Relaxed structures: monolayer PtS2 on TaN(110)

The learned potential PET-MAD placed the sheet on the contact. DFT then relaxed the sheet and the contact's outer planes.

The sheet on a slab of the contact (N24Pt5S10Ta24), relaxed in r2SCAN+rVV10:
63
Lattice="0 6.1025 0 -8.8082 -3.0513 0 0 0 26.7784" pbc="T T F"
N -4.404 -1.526 7.029
N -4.404 1.526 7.029
N 0 1.526 7.029
N 0 4.577 7.029
Ta -6.606 -1.526 7.117
Ta -6.606 1.526 7.117
Ta -2.202 1.526 7.117
Ta -2.202 4.577 7.117
N -6.606 0 8.493
Ta -4.404 0 8.523
N -2.202 0 8.493
Ta 0 0 8.523
N -6.606 3.051 8.493
Ta -4.404 3.051 8.523
N -2.202 3.051 8.493
Ta 0 3.051 8.523
Ta -6.606 -1.526 10.031
Ta -6.606 1.526 10.031
Ta -2.202 1.526 10.031
Ta -2.202 4.577 10.031
N -4.404 -1.526 10.219
N -4.404 1.526 10.219
N 0 1.526 10.219
N 0 4.577 10.219
N -6.606 0 11.561
N -2.202 0 11.561
N -6.606 3.051 11.561
N -2.202 3.051 11.561
Ta -4.404 0 11.845
Ta 0 0 11.845
Ta -4.404 3.051 11.845
Ta 0 3.051 11.845
Ta -6.317 -1.543 13.214
Ta -6.305 1.54 13.238
Ta -1.898 1.526 13.221
Ta -1.854 4.567 13.24
N -8.489 -1.638 13.42
N -4.059 1.509 13.377
N -8.47 1.57 13.37
N -4.062 4.598 13.363
N -1.866 0.005 14.626
N -6.43 3.05 14.648
Ta -8.722 -0.034 14.747
N -6.439 0.009 14.684
N -2.001 3.058 14.694
Ta -4.412 -0.042 14.907
Ta -4.261 3.094 14.886
Ta -8.656 2.9 15.154
S -4.873 -1.557 16.75
S -3.658 1.5 16.673
S -8.655 -1.312 16.834
S -7.128 2.034 17.281
S -1.36 5.068 17.278
Pt -6.851 -1.954 18.316
Pt -1.637 1.089 18.31
Pt -5.196 1.137 18.464
Pt -3.282 4.168 18.478
Pt -8.645 1.068 18.706
S -3.423 0.187 19.57
S -5.076 3.262 19.601
S -6.828 0 19.704
S -1.643 3.035 19.706
S -8.659 -2.413 19.81

The sheet on a slab of the contact (N28Pt5S10Ta28), relaxed in r2SCAN+rVV10:
71
Lattice="0 6.1025 0 -8.8082 -3.0513 0 0 0 28.4447" pbc="T T F"
N -6.606 0 7.018
N -2.202 0 7.018
N -6.606 3.051 7.018
N -2.202 3.051 7.018
Ta -4.404 0 7.107
Ta 0 0 7.107
Ta -4.404 3.051 7.107
Ta 0 3.051 7.107
Ta -6.606 -1.526 8.521
N -4.404 -1.526 8.473
Ta -6.606 1.526 8.521
N -4.404 1.526 8.473
Ta -2.202 1.526 8.521
N 0 1.526 8.473
Ta -2.202 4.577 8.521
N 0 4.577 8.473
Ta -4.404 0 10.003
Ta 0 0 10.003
Ta -4.404 3.051 10.003
Ta 0 3.051 10.003
N -6.606 0 10.241
N -2.202 0 10.241
N -6.606 3.051 10.241
N -2.202 3.051 10.241
N -4.404 -1.526 11.541
N -4.404 1.526 11.541
N 0 1.526 11.541
N 0 4.577 11.541
Ta -6.606 -1.526 11.866
Ta -6.606 1.526 11.866
Ta -2.202 1.526 11.866
Ta -2.202 4.577 11.866
Ta -4.404 0 13.181
Ta 0 0 13.181
Ta -4.404 3.051 13.181
Ta 0 3.051 13.181
N -6.606 0 13.428
N -2.202 0 13.428
N -6.606 3.051 13.428
N -2.202 3.051 13.428
N -8.781 -1.549 14.823
N -4.415 -1.498 14.804
N -0.056 4.607 14.836
Ta -2.105 1.481 14.931
N -4.38 1.551 14.924
Ta -6.55 -1.547 14.985
Ta -6.671 1.441 15.024
Ta -2.316 4.545 15.092
N -1.984 0.011 16.273
N -6.747 3.029 16.294
N -2.164 2.972 16.337
Ta -8.635 -0.049 16.385
Ta -4.629 -0.106 16.541
Ta -4.28 3.114 16.54
N -6.605 -0.061 16.572
Ta -8.761 2.716 16.803
S -3.814 1.449 18.319
S -5.03 -1.631 18.42
S -8.793 -1.392 18.444
S -7.307 1.959 18.935
S -1.556 5.014 18.937
Pt -7.018 -2.027 19.942
Pt -1.822 1.051 19.913
Pt -5.363 1.061 20.083
Pt -3.476 4.128 20.167
Pt -0.018 4.05 20.344
S -3.569 0.172 21.215
S -5.267 3.163 21.242
S -7.001 -0.062 21.336
S -0.032 0.622 21.414
S -1.822 2.983 21.353
